Relaxed structures from a DFT study of these cases:
- MoO2Cl2 adsorbed on a full inhibitor layer of iodoethane (bound by EtI + H* → C2H5* + HI; 4.5 per nm²) on amorphous Al2O3 with 7.2 OH per nm²
- the reaction O-H* + MoO2Cl2 → O-MoO2Cl* + HCl at a full inhibitor layer of iodoethane (bound by EtI + H* → C2H5* + HI; 4.5 per nm²) on amorphous Al2O3 with 7.2 OH per nm²
- the reaction O-[C2H5]* + MoO2Cl2 → O-MoO2Cl* + [C2H5]Cl at a full inhibitor layer of iodoethane (bound by EtI + H* → C2H5* + HI; 4.5 per nm²) on amorphous Al2O3 with 7.2 OH per nm²
- MoO2Cl2 adsorbed on a full inhibitor layer of iodoethane (bound by EtI + H* → C2H5* + HI; 4.5 per nm²), less one molecule per cell, on amorphous Al2O3 with 7.2 OH per nm²
- the reaction O-H* + MoO2Cl2 → O-MoO2Cl* + HCl at a full inhibitor layer of iodoethane (bound by EtI + H* → C2H5* + HI; 4.5 per nm²), less one molecule per cell, on amorphous Al2O3 with 7.2 OH per nm²
- the reaction O-[C2H5]* + MoO2Cl2 → O-MoOCl2(O[C2H5])* at a full inhibitor layer of iodoethane (bound by EtI + H* → C2H5* + HI; 4.5 per nm²), less one molecule per cell, on amorphous Al2O3 with 7.2 OH per nm²

They can include metastable forms and reference structures, such as a clean host or a free molecule. Learned potentials proposed many of the starting structures, and made any amorphous part.

A slab (Al36C10ClH33MoO63), relaxed in r2SCAN+rVV10 with the first 52 atoms held:
144
Lattice="10.3634 0 0 -0.0736 10.699 0 0 0 27.5" pbc="T T F"
H 0.559 4.656 6
H 9.607 0.713 6.199
H 5.632 10.403 6.731
O 0.467 5.129 6.829
O 9.748 10.666 6.761
H 9.216 6.821 7.071
O 5.081 10.394 7.52
H 5.85 3.325 7.611
H 1.074 0.032 7.696
O 8.667 6.339 7.703
O 9.895 2.857 7.856
O 7.309 9.059 7.923
O 7.394 1.112 8.008
O 5.21 2.731 8.013
O 2.407 3.369 8.13
Al 9.449 4.684 8.081
Al 1.776 5.05 8.104
O 2.843 6.349 8.106
Al 8.641 10.293 8.097
O 1.708 0.529 8.281
Al 1.059 2.227 8.485
Al 5.694 1.061 8.626
O 7.882 4.029 8.639
O 9.609 8.793 8.656
Al 8.473 2.212 8.85
Al 5.698 9.097 8.78
Al 8.071 7.672 8.858
O 3.776 9.044 9.201
Al 3.864 3.176 9.336
O 0.419 4.942 9.326
O 9.387 0.712 9.424
Al 3.141 7.388 9.432
O 4.031 1.361 9.509
O 6.329 7.542 9.528
Al 2.936 10.63 9.5
O 5.972 10.427 9.972
Al 6.879 4.149 10.114
O 0.801 2.328 10.245
O 5.134 4.168 10.174
Al 10.305 8.272 10.16
O 1.593 7.613 10.329
O 9.011 7.104 10.36
O 7.605 2.534 10.503
O 2.728 4.054 10.619
Al 0.226 0.58 10.739
O 4.096 6.629 10.674
Al 0.954 4.024 10.781
O 1.936 10.629 10.955
O 7.274 5.504 11.122
Al 5.875 6.843 11.183
O 9.971 9.604 11.252
Al 4.009 4.947 11.604
Al 8.891 5.932 11.691
Al 5.913 10.149 11.71
O 10.058 4.542 11.957
Al 8.077 1.785 12.055
Al 1.958 7.244 12.061
O 9.828 1.371 12.206
O 6.334 8.414 12.197
O 7.218 0.363 12.434
O 2.458 5.634 12.55
O 5.215 5.949 12.609
O 0.242 7.404 12.643
O 4.51 3.542 12.739
Al 2.554 10.367 12.688
O 4.44 10.499 12.751
Al 10.053 9.116 12.889
O 2.699 8.5 13.059
O 7.618 3.062 13.167
O 2.311 1.366 13.37
O 8.598 5.907 13.499
O 0.859 10.187 13.56
Al 0.391 1.183 13.724
Al 3.501 2.553 13.785
Al 6.001 3.268 13.762
Al 9.674 4.343 13.801
Al 7.048 8.52 13.861
O 8.804 8.563 13.961
Al 2.251 5.298 14.271
Al 5.113 6.121 14.302
O 0.312 2.901 14.368
Al 9.9 7.02 14.428
Al 5.115 0.108 14.51
O 5.035 1.88 14.476
O 0.548 5.514 14.531
H 1.274 3.228 14.658
O 2.625 3.699 14.758
O 6.46 7.131 14.781
O 6.62 9.992 14.799
O 9.375 0.928 14.921
O 6.017 4.682 14.878
O 3.452 6.521 14.869
Al 2.731 8.206 14.889
Al 7.599 5.585 15.043
O 0.904 8.028 15.204
O 3.772 9.647 15.216
O 8.639 4.112 15.309
Al 8.068 0.025 15.718
H 0.581 8.677 15.843
Al 9.199 2.52 15.854
O 8.815 6.673 15.894
O 7.693 1.636 16.514
O 5.159 0.334 16.607
O 2.844 8.241 16.842
O 8.557 9.625 16.921
H 1.129 4.174 16.993
H 1.86 2.595 17.228
H 1.91 6.46 17.166
C 9.219 6.468 17.246
Mo 4.083 9.771 17.248
H 5.223 2.55 17.259
O 10.161 2.614 17.279
H 9.79 5.535 17.314
H 6.419 3.831 17.387
H 9.865 7.3 17.537
C 1.023 3.231 17.554
H 0.146 9.417 17.576
H 9.939 0.346 17.725
H 3.602 6.53 17.698
C 2.655 7.078 17.677
C 7.191 1.877 17.846
C 6.079 2.899 17.836
C 9.588 9.986 17.815
H 7.35 5.582 17.851
H 7.429 7.352 18.039
C 7.995 6.424 18.13
O 5.161 8.823 18.119
H 6.846 0.925 18.252
H 8.035 2.221 18.451
Cl 2.793 0.181 18.675
H 5.759 3.105 18.861
C 1.15 3.508 19.04
H 1.274 8.017 19.048
C 2.188 7.42 19.071
H 8.273 6.271 19.175
H 2.136 3.917 19.278
C 9.21 9.69 19.254
H 0.384 4.217 19.366
H 8.997 8.63 19.397
H 8.315 10.251 19.53
H 1.014 2.584 19.606
H 1.975 6.492 19.604
H 2.948 7.966 19.631
H 10.02 9.98 19.928

A slab (Al36C10H34O61), relaxed in r2SCAN+rVV10 with the first 52 atoms held:
141
Lattice="10.3634 0 0 -0.0736 10.699 0 0 0 27.5" pbc="T T F"
H 0.559 4.656 6
H 9.607 0.713 6.199
H 5.632 10.403 6.731
O 0.467 5.129 6.829
O 9.748 10.666 6.761
H 9.216 6.821 7.071
O 5.081 10.394 7.52
H 5.85 3.325 7.611
H 1.074 0.032 7.696
O 8.667 6.339 7.703
O 9.895 2.857 7.856
O 7.309 9.059 7.923
O 7.394 1.112 8.008
O 5.21 2.731 8.013
O 2.407 3.369 8.13
Al 9.449 4.684 8.081
Al 1.776 5.05 8.104
O 2.843 6.349 8.106
Al 8.641 10.293 8.097
O 1.708 0.529 8.281
Al 1.059 2.227 8.485
Al 5.694 1.061 8.626
O 7.882 4.029 8.639
O 9.609 8.793 8.656
Al 8.473 2.212 8.85
Al 5.698 9.097 8.78
Al 8.071 7.672 8.858
O 3.776 9.044 9.201
Al 3.864 3.176 9.336
O 0.419 4.942 9.326
O 9.387 0.712 9.424
Al 3.141 7.388 9.432
O 4.031 1.361 9.509
O 6.329 7.542 9.528
Al 2.936 10.63 9.5
O 5.972 10.427 9.972
Al 6.879 4.149 10.114
O 0.801 2.328 10.245
O 5.134 4.168 10.174
Al 10.305 8.272 10.16
O 1.593 7.613 10.329
O 9.011 7.104 10.36
O 7.605 2.534 10.503
O 2.728 4.054 10.619
Al 0.226 0.58 10.739
O 4.096 6.629 10.674
Al 0.954 4.024 10.781
O 1.936 10.629 10.955
O 7.274 5.504 11.122
Al 5.875 6.843 11.183
O 9.971 9.604 11.252
Al 4.009 4.947 11.604
Al 5.884 10.112 11.644
Al 8.892 5.933 11.698
O 10.062 4.547 11.959
Al 8.004 1.812 12.09
Al 1.989 7.269 12.082
O 9.738 1.33 12.212
O 6.378 8.449 12.21
O 4.384 10.532 12.501
O 6.884 0.541 12.585
O 2.479 5.652 12.567
O 5.233 5.966 12.618
O 0.27 7.42 12.657
Al 2.549 10.394 12.688
O 4.505 3.563 12.754
Al 10.094 9.121 12.897
O 2.727 8.535 13.066
O 7.603 3.119 13.163
O 2.296 1.424 13.32
O 8.618 5.934 13.502
O 0.872 10.225 13.542
Al 0.385 1.206 13.714
Al 3.489 2.579 13.81
Al 5.996 3.327 13.773
Al 9.699 4.376 13.814
Al 7.078 8.515 13.905
Al 5.358 0.228 14.043
O 8.829 8.599 13.971
Al 2.278 5.359 14.309
Al 5.123 6.146 14.32
O 0.314 2.917 14.365
O 5.058 1.906 14.484
O 0.563 5.526 14.541
Al 9.952 7.05 14.456
H 1.277 3.256 14.653
O 2.626 3.736 14.778
O 6.492 7.133 14.795
O 6.634 10.003 14.818
O 9.391 0.932 14.932
O 6.024 4.706 14.909
O 3.489 6.576 14.875
Al 2.844 8.339 14.937
O 3.903 9.972 14.91
Al 7.622 5.606 15.054
O 0.972 8.049 15.193
O 8.646 4.126 15.306
Al 8.094 0.011 15.719
Al 9.175 2.526 15.854
O 8.849 6.688 15.906
H 3.929 10.024 15.885
H 0.749 8.542 15.992
O 7.605 1.644 16.388
O 3.032 8.612 16.691
H 1.715 2.657 16.855
H 4.962 1.121 16.964
O 8.483 9.627 16.966
H 9.991 5.54 17.192
C 9.301 6.39 17.229
O 10.059 2.584 17.323
H 6.475 2.987 17.447
H 2.03 6.989 17.503
C 6.848 1.965 17.566
H 9.834 7.265 17.611
C 1.018 2.892 17.672
H 7.588 5.185 17.738
H 3.778 6.985 17.713
C 2.897 7.645 17.698
H 0.041 9.51 17.728
C 5.695 1.006 17.764
H 5.972 10.669 17.794
H 9.7 0.371 17.942
H 1.121 3.974 17.853
C 9.433 9.99 17.949
C 8.108 6.079 18.103
H 7.416 6.923 18.111
H 7.53 1.945 18.422
H 1.463 1.059 18.729
H 5.194 1.217 18.71
C 1.44 2.135 18.918
H 8.42 5.864 19.126
C 2.738 8.306 19.053
H 1.844 8.934 19.073
H 2.437 2.447 19.236
H 3.6 8.942 19.265
C 8.977 9.571 19.332
H 8.836 8.491 19.392
H 8.026 10.05 19.577
H 0.739 2.325 19.734
H 2.653 7.559 19.846
H 9.714 9.866 20.083

A slab (Al36C10Cl2H34MoO63), relaxed in r2SCAN+rVV10 with the first 52 atoms held:
146
Lattice="10.3634 0 0 -0.0736 10.699 0 0 0 27.5" pbc="T T F"
H 0.559 4.656 6
H 9.607 0.713 6.199
H 5.632 10.403 6.731
O 0.467 5.129 6.829
O 9.748 10.666 6.761
H 9.216 6.821 7.071
O 5.081 10.394 7.52
H 5.85 3.325 7.611
H 1.074 0.032 7.696
O 8.667 6.339 7.703
O 9.895 2.857 7.856
O 7.309 9.059 7.923
O 7.394 1.112 8.008
O 5.21 2.731 8.013
O 2.407 3.369 8.13
Al 9.449 4.684 8.081
Al 1.776 5.05 8.104
O 2.843 6.349 8.106
Al 8.641 10.293 8.097
O 1.708 0.529 8.281
Al 1.059 2.227 8.485
Al 5.694 1.061 8.626
O 7.882 4.029 8.639
O 9.609 8.793 8.656
Al 8.473 2.212 8.85
Al 5.698 9.097 8.78
Al 8.071 7.672 8.858
O 3.776 9.044 9.201
Al 3.864 3.176 9.336
O 0.419 4.942 9.326
O 9.387 0.712 9.424
Al 3.141 7.388 9.432
O 4.031 1.361 9.509
O 6.329 7.542 9.528
Al 2.936 10.63 9.5
O 5.972 10.427 9.972
Al 6.879 4.149 10.114
O 0.801 2.328 10.245
O 5.134 4.168 10.174
Al 10.305 8.272 10.16
O 1.593 7.613 10.329
O 9.011 7.104 10.36
O 7.605 2.534 10.503
O 2.728 4.054 10.619
Al 0.226 0.58 10.739
O 4.096 6.629 10.674
Al 0.954 4.024 10.781
O 1.936 10.629 10.955
O 7.274 5.504 11.122
Al 5.875 6.843 11.183
O 9.971 9.604 11.252
Al 4.009 4.947 11.604
Al 5.88 10.114 11.647
Al 8.889 5.934 11.696
O 10.058 4.547 11.954
Al 8.007 1.808 12.089
Al 1.994 7.268 12.082
O 9.738 1.321 12.225
O 6.373 8.455 12.218
O 4.384 10.533 12.521
O 6.886 0.537 12.59
O 2.471 5.644 12.555
O 5.237 5.957 12.608
O 0.28 7.429 12.663
Al 2.545 10.386 12.686
O 4.505 3.559 12.759
Al 10.093 9.125 12.895
O 2.739 8.534 13.068
O 7.615 3.109 13.174
O 2.298 1.413 13.324
O 8.616 5.941 13.495
O 0.874 10.222 13.539
Al 0.393 1.204 13.728
Al 3.489 2.568 13.805
Al 6.001 3.327 13.77
Al 9.695 4.385 13.809
Al 7.084 8.529 13.915
O 8.832 8.607 13.965
Al 5.366 0.219 14.061
Al 2.27 5.346 14.298
Al 5.128 6.14 14.308
O 0.295 2.92 14.372
O 5.062 1.902 14.486
O 0.559 5.528 14.532
Al 9.966 7.06 14.455
H 1.296 3.264 14.659
O 2.585 3.71 14.756
O 3.493 6.545 14.838
O 6.481 7.144 14.787
O 6.659 10.021 14.847
O 6.033 4.708 14.897
Al 2.867 8.304 14.938
O 3.94 9.931 14.95
O 9.446 0.926 15.001
Al 7.619 5.629 15.051
O 1.001 8.045 15.196
O 8.645 4.155 15.312
Al 8.112 0.027 15.768
Al 9.187 2.557 15.823
O 8.844 6.726 15.879
H 4.035 9.913 15.921
H 0.822 8.411 16.072
O 7.637 1.688 16.378
H 1.944 1.687 16.673
H 3.723 1.658 16.696
O 3.109 8.455 16.698
H 5.725 2.352 16.756
O 8.542 9.654 17.007
C 9.196 6.47 17.239
C 2.826 1.673 17.313
C 6.65 2.191 17.31
O 10.159 2.788 17.281
H 9.77 5.537 17.274
H 2.229 6.716 17.425
H 3.988 6.752 17.474
H 0.179 9.499 17.534
H 9.843 7.275 17.594
C 3.093 7.377 17.613
H 7.003 3.159 17.669
H 7.285 5.578 17.709
H 2.72 10.301 17.794
H 9.89 0.351 17.89
C 9.605 9.971 17.886
H 7.388 7.338 17.982
H 6.094 0.268 18.134
Cl 2.834 3.29 18.122
C 7.931 6.396 18.06
C 2.784 0.56 18.322
C 6.453 1.247 18.467
H 1.884 0.618 18.932
H 3.648 0.593 18.985
H 7.386 1.107 19.013
C 3.046 7.873 19.043
Mo 10.152 3.27 19.051
H 8.148 6.181 19.107
H 5.721 1.67 19.156
H 2.119 8.417 19.244
H 3.885 8.544 19.24
C 9.33 9.517 19.304
O 8.524 3.501 19.443
H 9.237 8.433 19.367
H 3.105 7.034 19.738
H 8.402 9.957 19.673
Cl 0.736 5.229 19.787
O 0.304 1.962 19.989
H 10.14 9.837 19.963

A slab (Al36C8ClH29MoO63), relaxed in r2SCAN+rVV10 with the first 52 atoms held:
138
Lattice="10.3634 0 0 -0.0736 10.699 0 0 0 27.5" pbc="T T F"
H 0.559 4.656 6
H 9.607 0.713 6.199
H 5.632 10.403 6.731
O 0.467 5.129 6.829
O 9.748 10.666 6.761
H 9.216 6.821 7.071
O 5.081 10.394 7.52
H 5.85 3.325 7.611
H 1.074 0.032 7.696
O 8.667 6.339 7.703
O 9.895 2.857 7.856
O 7.309 9.059 7.923
O 7.394 1.112 8.008
O 5.21 2.731 8.013
O 2.407 3.369 8.13
Al 9.449 4.684 8.081
Al 1.776 5.05 8.104
O 2.843 6.349 8.106
Al 8.641 10.293 8.097
O 1.708 0.529 8.281
Al 1.059 2.227 8.485
Al 5.694 1.061 8.626
O 7.882 4.029 8.639
O 9.609 8.793 8.656
Al 8.473 2.212 8.85
Al 5.698 9.097 8.78
Al 8.071 7.672 8.858
O 3.776 9.044 9.201
Al 3.864 3.176 9.336
O 0.419 4.942 9.326
O 9.387 0.712 9.424
Al 3.141 7.388 9.432
O 4.031 1.361 9.509
O 6.329 7.542 9.528
Al 2.936 10.63 9.5
O 5.972 10.427 9.972
Al 6.879 4.149 10.114
O 0.801 2.328 10.245
O 5.134 4.168 10.174
Al 10.305 8.272 10.16
O 1.593 7.613 10.329
O 9.011 7.104 10.36
O 7.605 2.534 10.503
O 2.728 4.054 10.619
Al 0.226 0.58 10.739
O 4.096 6.629 10.674
Al 0.954 4.024 10.781
O 1.936 10.629 10.955
O 7.274 5.504 11.122
Al 5.875 6.843 11.183
O 9.971 9.604 11.252
Al 4.009 4.947 11.604
Al 5.896 10.112 11.64
Al 8.891 5.935 11.701
O 10.066 4.558 11.959
Al 8.004 1.81 12.091
Al 1.986 7.28 12.075
O 9.727 1.316 12.203
O 6.378 8.446 12.205
O 4.393 10.541 12.474
O 6.89 0.536 12.589
O 2.471 5.656 12.559
O 5.235 5.965 12.617
O 0.276 7.44 12.672
Al 2.559 10.401 12.707
O 4.469 3.597 12.806
Al 10.093 9.146 12.903
O 2.748 8.524 13.061
O 2.269 1.466 13.238
O 7.585 3.104 13.182
O 8.621 5.942 13.507
O 0.887 10.237 13.54
Al 0.382 1.222 13.708
Al 3.479 2.541 13.796
Al 5.986 3.339 13.792
Al 9.717 4.381 13.823
Al 7.073 8.524 13.897
Al 5.329 0.231 14.032
O 8.822 8.618 13.972
Al 2.261 5.413 14.291
Al 5.128 6.158 14.318
O 0.201 2.893 14.357
O 5.042 1.911 14.485
Al 9.95 7.072 14.459
O 0.563 5.543 14.557
H 1.58 3.349 14.756
O 2.545 3.725 14.765
O 6.494 7.142 14.79
O 6.58 9.994 14.819
O 3.737 10.098 14.817
O 9.384 0.845 14.929
O 6.018 4.718 14.92
O 3.49 6.568 14.873
Al 2.844 8.369 14.934
Al 7.625 5.625 15.065
O 0.979 8.063 15.199
O 8.639 4.159 15.336
Al 8.049 0 15.727
Al 9.187 2.512 15.685
H 3.529 10.417 15.714
O 8.852 6.718 15.908
H 0.769 8.546 16.008
O 7.629 1.681 16.338
O 2.283 1.262 16.382
O 3.089 8.627 16.659
H 5.006 1.086 16.95
O 8.374 9.646 17.022
O 10.226 2.585 17.16
H 6.401 3.09 17.188
H 10.006 5.593 17.206
C 9.302 6.433 17.235
C 6.826 2.117 17.45
H 2.06 7.019 17.478
Mo 1.541 2.145 17.649
H 9.823 7.317 17.613
H 7.596 5.215 17.74
H 3.8 7.024 17.739
C 2.919 7.683 17.682
C 5.732 1.125 17.762
H 10.292 9.765 17.798
H 6.138 0.125 17.928
C 9.258 10.068 18.041
H 9.353 0.465 18.119
Cl 2.756 4.011 18.128
C 8.106 6.116 18.102
H 7.406 6.954 18.098
H 7.486 2.25 18.313
H 5.201 1.429 18.667
O 1.483 1.163 19.022
C 2.718 8.378 19.014
H 1.83 9.015 18.991
H 8.409 5.914 19.131
H 3.574 9.017 19.237
H 8.902 8.415 19.39
C 8.872 9.504 19.392
H 7.858 9.814 19.655
H 2.606 7.65 19.821
H 9.558 9.868 20.159

A slab (Al36C8Cl2H30MoO63), relaxed in r2SCAN+rVV10 with the first 52 atoms held:
140
Lattice="10.3634 0 0 -0.0736 10.699 0 0 0 27.5" pbc="T T F"
H 0.559 4.656 6
H 9.607 0.713 6.199
H 5.632 10.403 6.731
O 0.467 5.129 6.829
O 9.748 10.666 6.761
H 9.216 6.821 7.071
O 5.081 10.394 7.52
H 5.85 3.325 7.611
H 1.074 0.032 7.696
O 8.667 6.339 7.703
O 9.895 2.857 7.856
O 7.309 9.059 7.923
O 7.394 1.112 8.008
O 5.21 2.731 8.013
O 2.407 3.369 8.13
Al 9.449 4.684 8.081
Al 1.776 5.05 8.104
O 2.843 6.349 8.106
Al 8.641 10.293 8.097
O 1.708 0.529 8.281
Al 1.059 2.227 8.485
Al 5.694 1.061 8.626
O 7.882 4.029 8.639
O 9.609 8.793 8.656
Al 8.473 2.212 8.85
Al 5.698 9.097 8.78
Al 8.071 7.672 8.858
O 3.776 9.044 9.201
Al 3.864 3.176 9.336
O 0.419 4.942 9.326
O 9.387 0.712 9.424
Al 3.141 7.388 9.432
O 4.031 1.361 9.509
O 6.329 7.542 9.528
Al 2.936 10.63 9.5
O 5.972 10.427 9.972
Al 6.879 4.149 10.114
O 0.801 2.328 10.245
O 5.134 4.168 10.174
Al 10.305 8.272 10.16
O 1.593 7.613 10.329
O 9.011 7.104 10.36
O 7.605 2.534 10.503
O 2.728 4.054 10.619
Al 0.226 0.58 10.739
O 4.096 6.629 10.674
Al 0.954 4.024 10.781
O 1.936 10.629 10.955
O 7.274 5.504 11.122
Al 5.875 6.843 11.183
O 9.971 9.604 11.252
Al 4.009 4.947 11.604
Al 5.906 10.125 11.644
Al 8.885 5.937 11.703
O 10.061 4.561 11.968
Al 8.031 1.82 12.098
Al 1.978 7.271 12.088
O 9.765 1.351 12.193
O 6.381 8.444 12.193
O 4.39 10.524 12.474
O 6.918 0.537 12.593
O 2.454 5.642 12.554
O 5.238 5.961 12.612
O 0.267 7.452 12.709
Al 2.543 10.391 12.715
O 4.491 3.577 12.773
Al 10.06 9.146 12.897
O 2.746 8.516 13.068
O 7.615 3.13 13.184
O 2.269 1.453 13.269
O 8.617 5.958 13.52
O 0.862 10.22 13.518
Al 0.405 1.206 13.722
Al 3.454 2.588 13.809
Al 5.989 3.317 13.776
Al 9.698 4.402 13.822
Al 7.049 8.495 13.878
Al 5.254 0.224 14.044
O 8.798 8.665 14.001
Al 2.264 5.345 14.297
Al 5.111 6.12 14.313
O 0.272 2.917 14.406
O 5.027 1.908 14.479
Al 9.987 7.088 14.507
O 0.555 5.539 14.553
O 9.218 0.992 14.724
H 1.246 3.25 14.714
O 2.579 3.72 14.793
O 3.481 6.535 14.846
O 6.464 7.13 14.789
O 6.509 9.953 14.814
O 3.666 10.132 14.813
O 6.032 4.698 14.911
Al 2.867 8.322 14.93
Al 7.612 5.632 15.057
O 1.032 8.038 15.282
O 8.66 4.178 15.362
Al 7.978 0.093 15.528
Al 9.079 2.511 15.724
H 3.533 10.333 15.755
O 8.812 6.759 15.904
O 1.044 0.402 16.108
O 7.433 1.695 16.186
H 0.9 8.349 16.197
O 3.365 8.55 16.608
O 8.819 10.032 16.842
H 0.796 4.676 16.923
H 5.923 2.854 16.954
H 5.201 0.427 17.062
O 9.956 2.241 17.249
C 6.598 2.067 17.3
C 8.935 6.793 17.33
H 4.123 6.793 17.381
H 6.898 7.47 17.625
C 3.399 7.587 17.63
H 9.409 7.732 17.615
Mo 0.467 0.11 17.689
H 7.094 5.71 17.699
H 9.585 5.979 17.652
H 2.421 7.089 17.738
H 8.358 9.84 17.67
C 5.821 0.889 17.833
H 1.839 3.567 17.821
C 0.934 4.17 17.881
O 0.769 9.176 17.93
C 7.563 6.669 17.958
H 7.245 2.471 18.085
C 10.1 3.303 18.211
H 9.181 3.903 18.223
H 6.486 0.131 18.253
H 5.154 1.211 18.634
H 1.075 4.928 18.655
Cl 2.118 1.071 18.945
C 3.785 8.228 18.947
H 4.765 8.705 18.862
H 7.632 6.702 19.047
H 10.199 2.85 19.198
H 3.059 8.991 19.227
Cl 9.234 0.302 19.53
H 3.833 7.484 19.746

A slab (Al36C8Cl2H30MoO63), relaxed in r2SCAN+rVV10 with the first 52 atoms held:
140
Lattice="10.3634 0 0 -0.0736 10.699 0 0 0 27.5" pbc="T T F"
H 0.559 4.656 6
H 9.607 0.713 6.199
H 5.632 10.403 6.731
O 0.467 5.129 6.829
O 9.748 10.666 6.761
H 9.216 6.821 7.071
O 5.081 10.394 7.52
H 5.85 3.325 7.611
H 1.074 0.032 7.696
O 8.667 6.339 7.703
O 9.895 2.857 7.856
O 7.309 9.059 7.923
O 7.394 1.112 8.008
O 5.21 2.731 8.013
O 2.407 3.369 8.13
Al 9.449 4.684 8.081
Al 1.776 5.05 8.104
O 2.843 6.349 8.106
Al 8.641 10.293 8.097
O 1.708 0.529 8.281
Al 1.059 2.227 8.485
Al 5.694 1.061 8.626
O 7.882 4.029 8.639
O 9.609 8.793 8.656
Al 8.473 2.212 8.85
Al 5.698 9.097 8.78
Al 8.071 7.672 8.858
O 3.776 9.044 9.201
Al 3.864 3.176 9.336
O 0.419 4.942 9.326
O 9.387 0.712 9.424
Al 3.141 7.388 9.432
O 4.031 1.361 9.509
O 6.329 7.542 9.528
Al 2.936 10.63 9.5
O 5.972 10.427 9.972
Al 6.879 4.149 10.114
O 0.801 2.328 10.245
O 5.134 4.168 10.174
Al 10.305 8.272 10.16
O 1.593 7.613 10.329
O 9.011 7.104 10.36
O 7.605 2.534 10.503
O 2.728 4.054 10.619
Al 0.226 0.58 10.739
O 4.096 6.629 10.674
Al 0.954 4.024 10.781
O 1.936 10.629 10.955
O 7.274 5.504 11.122
Al 5.875 6.843 11.183
O 9.971 9.604 11.252
Al 4.009 4.947 11.604
Al 5.895 10.129 11.648
Al 8.893 5.939 11.707
O 10.064 4.554 11.969
Al 8.022 1.818 12.093
Al 1.974 7.265 12.085
O 9.755 1.349 12.191
O 6.374 8.446 12.196
O 4.382 10.524 12.502
O 6.923 0.534 12.577
O 2.459 5.64 12.557
O 5.237 5.961 12.615
O 0.247 7.421 12.663
Al 2.534 10.379 12.701
O 4.495 3.571 12.774
Al 10.068 9.123 12.895
O 2.73 8.517 13.068
O 7.623 3.126 13.186
O 2.279 1.426 13.299
O 8.618 5.936 13.525
O 0.852 10.219 13.532
Al 0.377 1.2 13.704
Al 3.47 2.572 13.812
Al 5.998 3.315 13.773
Al 9.698 4.386 13.824
Al 7.053 8.505 13.878
O 8.807 8.621 13.996
Al 5.25 0.205 14.078
Al 2.271 5.337 14.297
Al 5.126 6.125 14.316
O 0.286 2.908 14.382
O 5.045 1.902 14.483
Al 9.976 7.072 14.489
O 0.562 5.54 14.563
H 1.268 3.239 14.681
O 9.266 0.949 14.797
O 2.584 3.71 14.785
O 3.488 6.534 14.848
O 6.484 7.131 14.794
O 6.541 9.969 14.809
O 6.043 4.698 14.91
O 3.749 10.05 14.895
Al 2.846 8.296 14.954
Al 7.627 5.62 15.071
O 0.989 8.072 15.224
O 8.679 4.156 15.373
Al 7.987 0.076 15.613
Al 9.15 2.492 15.782
H 0.768 8.862 15.767
O 8.826 6.76 15.94
H 3.751 10.057 15.878
O 7.536 1.682 16.302
O 0.778 10.445 16.526
O 3.26 8.513 16.666
H 8.602 8.862 16.827
H 6.114 3.025 16.924
H 0.705 4.066 16.929
O 8.571 9.821 16.932
H 4.993 0.834 16.979
O 10.17 2.219 17.188
H 9.75 5.436 17.228
H 4.607 7.057 17.247
C 6.648 2.165 17.335
H 2.316 6.013 17.282
C 9.291 6.42 17.267
H 10.054 7.143 17.552
C 3.736 7.615 17.632
H 1.71 2.847 17.685
C 0.691 3.244 17.656
C 5.684 1.095 17.782
H 7.38 5.683 17.967
H 6.216 0.203 18.118
C 2.684 6.627 18.109
Mo 0.098 10.525 18.1
H 7.271 2.492 18.171
C 8.128 6.442 18.23
H 7.632 7.416 18.246
H 1.838 7.157 18.548
H 4.096 8.195 18.492
H 5.085 1.463 18.616
O 0.147 8.945 18.663
H 3.106 5.957 18.864
C 0.277 3.754 19.02
H 9.591 4.055 19.011
H 8.473 6.225 19.241
Cl 1.926 0.672 19.289
H 0.885 4.618 19.301
Cl 8.832 0.685 19.477
H 0.392 2.982 19.779
